Relaxed structures from a DFT study of these cases:
- Sn on Ga's site with added H near the interface of amorphous Al2O3 on amorphous InGa3Zn2O8
- Sn on Ga's site near the interface of amorphous Al2O3 on amorphous InGa3Zn2O8

They can include metastable forms and reference structures, such as a clean host or a free molecule. Learned potentials proposed many of the starting structures, and made any amorphous part.

A periodic cell (Al52Ga29In10O158SnZn20, net moment 1 μB), relaxed in r2SCAN:
270
Lattice="11 0 0 0 11 0 0 0 25.3497" pbc="T T T"
Ga 8.355 3.875 0.219
O 7.862 9.365 0.217
O 0.276 9.892 0.271
In 2.505 3.888 0.441
Zn 7.564 0.32 0.706
Zn 3.602 0.654 0.672
O 5.604 7.186 0.731
Ga 9.582 9.071 0.911
Ga 5.535 5.225 0.955
Ga 3.432 7.332 1.002
O 8.948 5.431 1.139
O 5.787 3.173 1.208
O 3.678 5.458 1.156
In 10.979 6.168 1.222
O 1.507 7.714 1.182
O 8.967 2.783 1.601
O 2.988 2.263 1.667
Zn 10.908 2.845 1.677
O 3.29 10.076 1.716
O 0.362 0.966 1.756
Zn 1.436 9.69 1.889
O 8.979 10.53 2.131
O 6.261 0.318 2.164
O 0.797 4.431 2.28
O 9.854 7.767 2.299
Ga 6.019 2.059 2.613
Zn 8.29 6.368 2.742
O 5.997 5.487 2.795
O 3.921 7.799 2.788
Ga 10.289 0.352 3.145
O 7.256 7.958 3.126
Zn 8.675 3.621 3.27
Ga 5.612 7.259 3.348
Ga 2.797 1.968 3.445
Ga 3.836 9.823 3.443
In 7.277 9.982 3.453
O 0.37 9.796 3.59
O 0.97 6.681 3.813
O 7.261 2.402 3.944
O 4.625 2.496 3.856
Zn 4.756 4.532 3.874
Ga 10.725 8.022 3.917
Ga 1.257 4.78 4.038
O 2.843 0.3 4.126
O 9.982 1.817 4.278
O 8.72 5.2 4.275
Zn 2.796 7.102 4.335
O 5.408 9.718 4.383
O 1.716 2.912 4.55
O 3.093 5.168 4.655
O 8.622 10.638 4.947
O 2.942 8.877 5.069
Zn 1.583 10.302 5.133
Ga 8.295 1.489 5.224
O 5.13 7.171 5.181
Ga 5.464 2.417 5.557
O 5.896 4.226 5.59
O 10.061 7.902 5.595
Zn 10.715 2.868 5.824
O 0.497 4.679 5.784
Ga 4.63 8.819 5.969
O 6.635 1.125 6.132
In 7.813 4.968 6.17
Zn 4.792 5.77 6.405
O 8.754 2.836 6.519
In 2.413 3.863 6.505
Zn 10.742 6.271 6.607
In 9.157 9.453 6.62
O 4.008 2.428 6.712
O 0.489 10.254 6.677
O 4.579 10.421 6.988
O 7.118 8.914 7.109
O 0.948 2.447 7.423
O 9.157 5.724 7.488
O 1.298 7.029 7.518
Sn 6.48 10.734 7.62
Zn 1.45 0.563 7.748
O 3.59 5.085 7.742
O 6.291 5.9 7.66
Ga 0.822 8.723 7.791
O 4.216 8.05 7.851
O 8.562 0.156 8.086
Ga 4.364 1.977 8.444
In 8.047 2.349 8.532
O 10.08 8.916 8.513
Zn 2.865 6.675 8.722
Ga 3.834 9.789 8.662
O 6.091 1.371 8.775
In 6.178 7.711 8.766
O 3.141 0.712 8.867
O 1.998 9.542 8.887
Ga 5.458 4.803 9.021
Ga 0.372 2.751 9.188
O 7.143 4.055 9.314
Zn 8.769 5.208 9.293
O 5.661 9.844 9.452
O 0.197 0.849 9.62
O 9.679 3.276 9.557
O 4.441 3.321 9.684
O 1.597 3.971 9.833
Ga 9.541 10.911 9.776
O 4.862 6.301 9.983
O 7.786 7.295 9.991
Ga 9.501 7.934 9.967
Zn 1.884 0.05 10.345
O 10.11 6.272 10.369
Zn 6.316 0.396 10.629
O 8.227 1.065 10.551
O 2.164 6.925 10.661
Ga 3.038 3.359 10.859
O 9.764 9.497 11.026
In 0.753 5.412 11.219
O 3.057 9.81 11.254
O 2.408 1.73 11.482
In 9.174 2.641 11.691
Zn 7.81 6.317 11.769
Ga 4.392 6.391 11.778
Ga 2.209 8.331 11.899
O 5.289 1.082 12.091
O 0.019 3.548 12.095
O 3.514 4.684 12.069
O 8.23 4.495 12.175
O 6.051 6.942 12.41
Zn 3.66 0.178 12.51
O 10.276 1.058 12.819
Ga 1.049 1.543 12.785
Ga 9.849 9.126 12.878
O 3.489 7.515 13.002
O 8.497 7.851 12.986
O 0.64 8.36 12.994
O 0.682 5.67 13.319
Ga 6.189 1.899 13.438
O 1.962 0.034 13.474
Ga 6.736 8.265 13.546
O 8.035 2.132 13.634
O 6 3.709 13.69
Zn 4.117 4.145 13.784
O 6.571 10.064 13.776
Al 0.182 4.081 13.872
Al 7.846 4.112 13.851
O 1.393 2.78 14.042
Al 0.736 7.099 14.286
O 9.723 10.038 14.469
Ga 9.453 0.955 14.592
O 9.552 4.039 14.607
O 7.514 5.628 14.806
Al 3.767 7.533 14.837
O 4.218 5.729 15.019
O 5.53 1.382 15.138
O 5.789 7.635 15.103
O 3.419 9.336 15.102
Al 2.043 10.489 15.128
O 2.118 6.852 15.298
O 10.366 7.307 15.341
Al 6.493 10.862 15.32
O 3.326 3.452 15.525
Al 5.893 5.811 15.631
Al 8.806 6.514 15.727
Al 1.527 2.525 15.818
O 0.862 4.316 15.85
O 8.083 0.396 15.918
O 10.576 1.921 15.89
Al 2.558 5.162 15.858
O 2.346 0.964 16.038
Al 9.989 9.015 15.978
O 0.73 9.67 16.036
O 8.303 8.23 16.102
Al 4.828 2.722 16.182
Al 9.859 3.583 16.385
O 5.858 4.149 16.491
O 5.787 9.823 16.529
Al 6.637 8.232 16.748
Al 4.12 9.385 16.749
O 9.052 5.208 16.939
O 8.161 2.897 16.961
O 4.111 7.669 17.02
O 6.736 6.392 17.19
Al 7.379 4.449 17.369
Al 8.045 1.234 17.482
O 2.658 5.319 17.606
O 4.394 1.97 17.674
O 2.973 10.221 17.666
O 1.641 2.592 17.761
Al 1.224 9.647 17.766
Al 2.773 1.048 17.916
Al 2.943 6.993 18.149
O 10.271 9.144 18.088
O 10.421 3.496 18.19
O 1.486 7.982 18.237
O 6.622 0.639 18.338
Al 1.287 4.357 18.349
O 9.453 0.842 18.481
Al 0.017 1.825 18.522
O 6.94 8.561 18.475
O 0.991 0.238 18.57
O 0.219 5.756 18.588
Al 9.559 5.085 18.949
Al 7.341 6.857 18.941
Al 10.845 7.46 18.955
O 7.606 4.802 19.09
O 9.089 6.893 19.087
Al 5.224 1.579 19.22
Al 9.546 10.271 19.338
Al 6.468 10.085 19.391
O 4.814 9.371 19.65
O 3.481 0.963 19.678
O 3.548 6.812 19.777
O 6.056 2.929 20.133
O 1.978 4.258 20.07
O 6.05 6.457 20.096
O 0.566 1.917 20.238
O 8.056 10.107 20.229
Al 1.084 0.17 20.468
Al 6.237 4.716 20.529
O 5.799 0.48 20.628
Al 4.996 7.849 20.637
O 2.197 9.757 20.586
O 9.88 4.714 20.668
O 0.278 7.515 20.677
Al 3.873 10.492 20.675
Al 3.032 5.508 20.825
O 10.539 10.336 20.761
Al 1.398 3.041 21.246
O 4.458 4.613 21.393
Al 6.659 1.833 21.486
Al 0.131 5.841 21.534
Al 1.821 8.164 21.531
O 6.342 8.603 21.608
O 1.886 6.258 21.93
O 3.682 8.204 21.886
Al 7.704 9.584 21.891
O 8.341 2.35 21.965
O 7.277 4.886 22.032
Al 8.966 4.222 22.14
O 1.099 0.421 22.266
O 2.774 2.458 22.257
O 0.493 3.982 22.392
O 4.005 10.936 22.483
Al 10.72 10.186 22.583
Al 4.213 3.407 22.672
O 9.191 9.06 22.712
O 5.706 2.473 22.847
O 9.857 6.035 22.76
O 7.195 0.107 22.852
Al 2.571 0.83 23.045
O 0.913 8.842 23.032
Al 6.653 5.764 23.449
O 5.08 6.388 23.435
Al 8.533 1.369 23.458
Al 9.319 7.475 23.543
Al 4.288 7.908 23.487
Al 5.465 10.801 23.524
O 10.031 0.477 23.87
O 9.322 3.758 23.936
O 7.652 7.111 24.045
Al 0.088 3.959 24.069
O 5.455 9.142 24.147
O 4.098 3.49 24.433
O 2.959 8.012 24.637
O 2.155 0.544 24.696
Al 5.752 2.598 24.77
O 6.686 4.573 24.828
Al 1.132 8.387 24.774
O 5.172 0.865 24.897
O 7.583 1.919 24.863
O 0.975 5.163 24.98
O 10.344 7.697 24.975
O 0.555 2.586 25.081
Al 6.645 8.192 25.07
Al 0.447 0.743 25.227

A periodic cell (Al52Ga29In10O158SnZn20, charge +1), relaxed in r2SCAN:
270
Lattice="11 0 0 0 11 0 0 0 25.3497" pbc="T T T"
Ga 8.353 3.854 0.233
O 7.855 9.355 0.244
O 0.272 9.887 0.289
In 2.51 3.884 0.443
Zn 7.528 0.301 0.699
Zn 3.603 0.656 0.676
O 5.627 7.186 0.791
Ga 9.579 9.066 0.926
Ga 5.541 5.223 0.965
Ga 3.416 7.321 1.022
O 5.793 3.166 1.226
O 8.938 5.412 1.171
O 3.682 5.452 1.177
In 10.964 6.159 1.222
O 1.497 7.705 1.203
O 8.966 2.772 1.63
O 2.99 2.267 1.683
Zn 10.909 2.85 1.682
O 3.285 10.094 1.743
O 0.367 0.971 1.764
Zn 1.439 9.681 1.895
O 6.26 0.313 2.186
O 8.975 10.517 2.16
O 0.779 4.439 2.31
O 9.85 7.755 2.317
Ga 6.02 2.053 2.627
O 5.995 5.474 2.816
Zn 8.289 6.369 2.762
O 3.909 7.806 2.805
Ga 10.296 0.351 3.137
O 7.258 7.946 3.192
Zn 8.647 3.637 3.27
Ga 5.603 7.253 3.333
Ga 2.793 1.967 3.455
Ga 3.832 9.835 3.465
In 7.274 9.973 3.464
O 0.366 9.792 3.598
O 4.625 2.493 3.874
Zn 4.746 4.525 3.878
O 0.977 6.684 3.867
Ga 10.727 8.019 3.927
O 7.253 2.394 3.977
Ga 1.255 4.785 4.06
O 2.837 0.308 4.157
O 9.991 1.775 4.312
O 8.718 5.192 4.302
Zn 2.807 7.106 4.364
O 5.401 9.743 4.409
O 1.715 2.909 4.569
O 3.097 5.159 4.683
O 8.576 10.625 4.996
O 2.932 8.889 5.096
Zn 1.564 10.306 5.137
Ga 8.303 1.481 5.242
O 5.103 7.186 5.182
Ga 5.479 2.421 5.563
O 5.901 4.23 5.611
O 10.057 7.899 5.606
Zn 10.737 2.849 5.823
O 0.506 4.664 5.815
Ga 4.622 8.832 5.979
O 6.651 1.153 6.189
In 7.808 4.969 6.189
Zn 4.787 5.78 6.4
O 8.777 2.824 6.537
In 2.426 3.851 6.514
Zn 10.74 6.263 6.607
In 9.151 9.441 6.632
O 4.029 2.432 6.73
O 0.455 10.255 6.67
O 4.585 10.424 7.012
O 7.118 8.919 7.139
O 0.966 2.42 7.438
O 9.155 5.726 7.497
O 1.301 7.029 7.507
Sn 6.48 10.733 7.64
O 6.278 5.926 7.662
Zn 1.451 0.53 7.772
O 3.598 5.085 7.751
Ga 0.815 8.718 7.772
O 4.203 8.063 7.888
O 8.564 0.146 8.114
Ga 4.38 1.979 8.46
In 8.049 2.336 8.532
O 10.079 8.895 8.505
Zn 2.856 6.673 8.729
Ga 3.831 9.8 8.691
O 6.101 1.365 8.803
In 6.164 7.716 8.789
O 1.974 9.602 8.835
O 3.162 0.72 8.894
Ga 5.438 4.812 9.005
Ga 0.372 2.747 9.192
O 7.131 4.05 9.255
Zn 8.755 5.2 9.297
O 5.671 9.848 9.471
O 0.191 0.848 9.63
O 9.675 3.262 9.554
O 4.442 3.327 9.691
O 1.593 3.969 9.83
Ga 9.541 10.918 9.797
O 4.857 6.297 9.998
O 7.778 7.306 9.994
Ga 9.495 7.929 9.963
Zn 1.888 0.07 10.359
O 10.082 6.262 10.378
Zn 6.322 0.394 10.649
O 8.23 1.063 10.562
O 2.101 6.939 10.623
Ga 3.035 3.364 10.863
O 9.768 9.495 11.016
In 0.736 5.409 11.221
O 3.058 9.794 11.218
O 2.405 1.732 11.477
In 9.185 2.633 11.709
Zn 7.845 6.321 11.782
Ga 4.439 6.369 11.805
Ga 2.213 8.312 11.883
O 5.285 1.07 12.096
O 0.024 3.547 12.095
O 3.518 4.683 12.072
O 8.227 4.484 12.159
O 6.083 6.936 12.418
Zn 3.67 0.146 12.512
O 10.286 1.044 12.809
Ga 1.058 1.535 12.793
Ga 9.865 9.133 12.879
O 3.503 7.509 12.98
O 8.514 7.861 12.974
O 0.648 8.36 12.983
O 0.672 5.673 13.311
Ga 6.189 1.893 13.443
O 1.973 0.019 13.462
O 8.037 2.121 13.621
Ga 6.757 8.265 13.56
O 6.002 3.705 13.672
Zn 4.115 4.131 13.792
Al 7.846 4.113 13.844
O 6.579 10.066 13.773
Al 0.192 4.082 13.887
O 1.408 2.778 14.035
Al 0.734 7.1 14.284
O 9.731 10.039 14.468
Ga 9.455 0.951 14.595
O 9.55 4.028 14.598
O 7.519 5.632 14.794
Al 3.773 7.53 14.83
O 4.224 5.727 15.008
O 5.533 1.38 15.138
O 5.792 7.636 15.099
O 3.427 9.333 15.09
Al 2.049 10.484 15.127
O 2.124 6.85 15.281
O 10.365 7.307 15.339
Al 6.498 10.859 15.322
O 3.33 3.451 15.528
Al 5.898 5.81 15.629
Al 8.806 6.513 15.732
Al 1.534 2.524 15.817
O 0.864 4.318 15.823
O 8.087 0.394 15.918
O 10.58 1.92 15.876
Al 2.56 5.164 15.856
O 2.35 0.962 16.031
Al 9.993 9.014 15.985
O 0.736 9.665 16.032
O 8.302 8.233 16.093
Al 4.831 2.72 16.188
Al 9.853 3.575 16.384
O 5.865 4.147 16.482
O 5.789 9.82 16.528
Al 4.122 9.379 16.743
Al 6.639 8.231 16.752
O 9.053 5.201 16.934
O 8.161 2.89 16.962
O 4.111 7.663 17.014
O 6.743 6.391 17.185
Al 7.381 4.444 17.372
Al 8.048 1.229 17.487
O 2.655 5.318 17.603
O 4.397 1.968 17.678
O 2.977 10.217 17.66
O 1.643 2.591 17.756
Al 1.227 9.643 17.765
Al 2.776 1.043 17.918
O 10.273 9.142 18.083
O 10.424 3.49 18.188
Al 2.947 6.99 18.154
O 1.489 7.979 18.237
O 6.624 0.637 18.342
Al 1.296 4.351 18.364
O 9.456 0.835 18.485
Al 0.02 1.821 18.529
O 6.942 8.558 18.477
O 0.998 0.234 18.572
O 0.224 5.747 18.598
Al 7.345 6.854 18.944
Al 9.562 5.079 18.954
Al 10.85 7.455 18.958
O 7.607 4.801 19.092
O 9.094 6.889 19.082
Al 5.226 1.579 19.227
Al 9.546 10.263 19.343
Al 6.472 10.084 19.393
O 3.485 0.959 19.681
O 4.822 9.368 19.665
O 3.551 6.807 19.782
O 6.053 2.932 20.143
O 1.99 4.249 20.078
O 6.056 6.458 20.103
O 0.573 1.912 20.242
O 8.056 10.095 20.237
Al 1.088 0.164 20.473
Al 6.24 4.718 20.538
O 5.804 0.481 20.637
Al 4.999 7.845 20.649
O 2.206 9.753 20.599
O 9.878 4.713 20.675
O 0.278 7.514 20.681
Al 3.88 10.494 20.683
Al 3.035 5.507 20.835
O 10.543 10.329 20.764
Al 1.401 3.035 21.254
O 4.463 4.622 21.417
Al 6.658 1.837 21.494
Al 0.128 5.841 21.536
Al 1.823 8.158 21.538
O 6.338 8.591 21.639
O 1.882 6.252 21.936
O 3.682 8.182 21.902
Al 7.702 9.575 21.901
O 8.341 2.347 21.98
O 7.278 4.884 22.045
Al 8.969 4.219 22.152
O 1.099 0.415 22.273
O 2.777 2.454 22.268
O 0.488 3.972 22.399
O 4.008 10.929 22.495
Al 10.721 10.179 22.587
Al 4.215 3.404 22.683
O 9.193 9.055 22.722
O 9.862 6.031 22.771
O 7.198 0.096 22.872
O 5.708 2.468 22.861
O 0.913 8.836 23.044
Al 2.572 0.823 23.051
Al 8.532 1.357 23.468
Al 6.656 5.757 23.465
O 5.084 6.386 23.504
Al 4.285 7.903 23.505
Al 5.468 10.79 23.536
Al 9.318 7.47 23.55
O 10.034 0.472 23.882
O 9.323 3.761 23.954
Al 0.089 3.956 24.076
O 7.657 7.102 24.066
O 5.449 9.136 24.175
O 4.101 3.481 24.448
O 2.156 0.541 24.706
O 2.955 8.009 24.661
Al 5.757 2.594 24.78
O 6.688 4.562 24.845
Al 1.127 8.382 24.785
O 5.187 0.855 24.916
O 7.59 1.916 24.879
O 0.977 5.157 24.995
O 10.338 7.691 24.991
O 0.557 2.587 25.095
Al 6.641 8.178 25.085
Al 0.446 0.741 25.23

A periodic cell (Al52Ga29In10O158SnZn20, charge +1), relaxed in HSE06:
270
Lattice="11 0 0 0 11 0 0 0 25.3497" pbc="T T T"
Ga 8.357 3.884 0.211
O 7.851 9.348 0.224
O 0.267 9.887 0.271
In 2.526 3.883 0.407
Zn 7.466 0.276 0.655
Zn 3.591 0.661 0.656
O 5.613 7.187 0.726
Ga 5.54 5.236 0.941
Ga 9.574 9.068 0.909
Ga 3.432 7.321 0.987
O 8.939 5.441 1.135
O 3.684 5.453 1.126
O 5.798 3.166 1.206
In 10.962 6.165 1.19
O 1.503 7.699 1.168
O 8.97 2.812 1.604
Zn 10.916 2.865 1.635
O 0.348 0.98 1.728
O 2.974 2.281 1.669
O 3.278 10.112 1.748
Zn 1.438 9.67 1.868
O 6.269 0.321 2.191
O 8.973 10.501 2.157
O 0.74 4.463 2.307
O 9.861 7.76 2.296
Ga 6.03 2.062 2.613
Zn 8.291 6.381 2.74
O 5.977 5.495 2.788
O 3.921 7.805 2.769
Ga 10.293 0.359 3.101
O 7.248 7.956 3.154
Zn 8.637 3.634 3.259
Ga 5.601 7.265 3.342
Ga 2.802 1.979 3.445
In 7.28 9.972 3.45
Ga 3.835 9.854 3.459
O 0.366 9.804 3.576
O 4.635 2.503 3.856
Zn 4.751 4.537 3.87
O 0.972 6.706 3.871
Ga 10.723 8.035 3.909
O 7.255 2.393 3.967
Ga 1.249 4.802 4.039
O 2.848 0.326 4.154
O 9.981 1.75 4.311
O 8.686 5.196 4.282
Zn 2.811 7.112 4.318
O 5.409 9.715 4.381
O 1.719 2.924 4.548
O 3.089 5.167 4.644
O 8.534 10.618 5.013
O 2.947 8.894 5.061
Zn 1.567 10.297 5.112
Ga 8.291 1.475 5.239
O 5.104 7.174 5.181
Ga 5.47 2.429 5.552
O 5.902 4.235 5.601
O 10.041 7.926 5.583
Zn 10.722 2.857 5.814
O 0.492 4.671 5.783
Ga 4.624 8.826 5.958
O 6.633 1.161 6.183
In 7.803 4.955 6.163
Zn 4.779 5.773 6.421
O 8.761 2.818 6.532
In 2.408 3.858 6.479
Zn 10.732 6.28 6.578
In 9.134 9.437 6.63
O 4.024 2.454 6.715
O 0.484 10.267 6.669
O 4.598 10.417 6.986
O 7.119 8.934 7.158
O 0.961 2.447 7.435
O 9.139 5.72 7.457
O 1.251 7.063 7.525
Sn 6.477 10.746 7.632
O 3.522 5.104 7.709
O 6.263 5.904 7.685
Zn 1.444 0.557 7.769
Ga 0.804 8.754 7.793
O 4.209 8.064 7.871
O 8.548 0.161 8.117
Ga 4.377 1.997 8.439
In 8.057 2.337 8.536
O 10.062 8.93 8.509
Zn 2.818 6.669 8.711
Ga 3.838 9.805 8.651
O 6.098 1.379 8.786
In 6.154 7.718 8.778
O 3.167 0.728 8.864
O 1.995 9.597 8.85
Ga 5.487 4.816 9.06
Ga 0.379 2.753 9.194
O 7.16 4.045 9.281
Zn 8.786 5.2 9.267
O 5.659 9.866 9.447
O 9.683 3.258 9.547
O 0.2 0.85 9.613
O 4.428 3.35 9.663
Ga 9.546 10.93 9.794
O 1.581 3.971 9.862
O 4.87 6.3 10.01
O 7.764 7.316 9.986
Ga 9.472 7.948 9.962
Zn 1.921 0.082 10.354
O 10.079 6.286 10.361
Zn 6.321 0.416 10.637
O 8.242 1.08 10.561
O 2.099 6.924 10.641
Ga 3.037 3.374 10.865
O 9.752 9.505 11.018
In 0.709 5.421 11.227
O 3.036 9.792 11.256
O 2.404 1.741 11.482
In 9.187 2.644 11.718
Zn 7.826 6.327 11.786
Ga 4.434 6.374 11.812
Ga 2.209 8.3 11.897
O 5.304 1.061 12.114
O 0.001 3.576 12.101
O 3.56 4.671 12.073
O 8.217 4.485 12.171
O 6.072 6.945 12.432
Zn 3.691 0.12 12.535
O 10.304 1.067 12.819
Ga 1.08 1.527 12.818
Ga 9.86 9.124 12.881
O 3.496 7.5 12.994
O 8.5 7.872 12.972
O 0.638 8.352 12.987
O 0.672 5.676 13.315
O 1.995 0.032 13.495
Ga 6.205 1.882 13.463
O 8.049 2.115 13.621
Ga 6.75 8.266 13.574
O 6.017 3.69 13.701
Zn 4.138 4.139 13.803
O 6.567 10.061 13.799
Al 0.184 4.086 13.885
Al 7.849 4.113 13.855
O 1.405 2.793 14.038
Al 0.731 7.096 14.29
O 9.73 10.042 14.464
Ga 9.459 0.957 14.594
O 9.549 4.035 14.608
O 7.52 5.629 14.809
Al 3.768 7.524 14.85
O 4.227 5.727 15.023
O 5.797 7.631 15.115
O 3.431 9.328 15.101
O 5.538 1.377 15.152
Al 2.06 10.484 15.153
O 2.12 6.839 15.284
O 10.357 7.308 15.336
Al 6.498 10.855 15.344
O 3.335 3.452 15.53
Al 5.9 5.81 15.642
Al 8.801 6.514 15.747
Al 1.527 2.531 15.82
O 0.866 4.317 15.834
O 8.088 0.399 15.921
O 10.579 1.927 15.874
Al 2.561 5.157 15.861
O 2.344 0.972 16.04
Al 9.994 9.014 15.975
O 0.733 9.663 16.032
O 8.307 8.235 16.103
Al 4.833 2.721 16.196
Al 9.857 3.576 16.387
O 5.866 4.148 16.495
O 5.789 9.811 16.544
Al 6.646 8.227 16.761
Al 4.124 9.369 16.755
O 9.057 5.2 16.942
O 8.166 2.893 16.968
O 4.097 7.654 17.009
O 6.753 6.389 17.189
Al 7.388 4.445 17.372
Al 8.05 1.232 17.488
O 2.648 5.316 17.605
O 2.963 10.216 17.641
O 4.397 1.964 17.681
O 1.642 2.592 17.759
Al 1.218 9.641 17.765
Al 2.775 1.044 17.915
Al 2.935 6.985 18.149
O 10.277 9.142 18.083
O 10.43 3.495 18.187
O 1.485 7.979 18.24
O 6.629 0.633 18.343
Al 1.287 4.352 18.357
O 9.465 0.842 18.473
Al 0.026 1.825 18.523
O 6.936 8.544 18.487
O 0.996 0.234 18.569
O 0.223 5.75 18.6
Al 9.564 5.083 18.95
Al 7.347 6.843 18.949
Al 10.847 7.455 18.959
O 7.606 4.802 19.092
O 9.094 6.886 19.08
Al 5.229 1.565 19.223
Al 9.558 10.274 19.33
Al 6.472 10.073 19.404
O 4.807 9.371 19.633
O 3.487 0.948 19.671
O 3.557 6.802 19.769
O 6.055 2.923 20.138
O 1.988 4.255 20.07
O 6.057 6.451 20.107
O 0.579 1.913 20.234
O 8.069 10.11 20.218
Al 1.088 0.166 20.464
Al 6.238 4.709 20.532
O 5.808 0.474 20.631
Al 4.999 7.849 20.622
O 2.196 9.752 20.588
O 9.877 4.712 20.669
O 0.276 7.511 20.678
Al 3.87 10.48 20.669
Al 3.04 5.506 20.824
O 10.544 10.333 20.755
Al 1.405 3.039 21.24
O 4.46 4.608 21.404
Al 6.667 1.829 21.481
Al 0.135 5.835 21.524
Al 1.819 8.158 21.524
O 6.341 8.632 21.575
O 1.889 6.258 21.919
O 3.684 8.199 21.874
Al 7.712 9.591 21.877
O 8.343 2.352 21.968
O 7.277 4.878 22.036
Al 8.967 4.222 22.139
O 1.095 0.415 22.261
O 2.774 2.45 22.255
O 0.5 3.982 22.382
O 4.003 10.934 22.477
Al 10.721 10.18 22.572
Al 4.221 3.385 22.661
O 9.193 9.058 22.702
O 7.206 0.105 22.849
O 5.709 2.447 22.848
O 9.869 6.028 22.761
Al 2.567 0.821 23.031
O 0.91 8.837 23.029
Al 6.654 5.763 23.443
O 5.092 6.408 23.448
Al 8.537 1.37 23.454
Al 9.326 7.474 23.526
Al 4.287 7.919 23.477
Al 5.471 10.807 23.499
O 10.032 0.474 23.862
O 9.326 3.757 23.935
O 7.66 7.109 24.025
Al 0.091 3.954 24.052
O 5.462 9.148 24.128
O 4.109 3.467 24.423
O 2.963 8.024 24.638
O 2.153 0.539 24.684
Al 5.765 2.586 24.765
O 6.687 4.577 24.829
Al 1.129 8.387 24.766
O 5.199 0.843 24.906
O 7.588 1.913 24.861
O 0.979 5.136 24.99
O 10.339 7.698 24.969
Al 6.64 8.179 25.041
O 0.562 2.582 25.06
Al 0.441 0.74 25.203
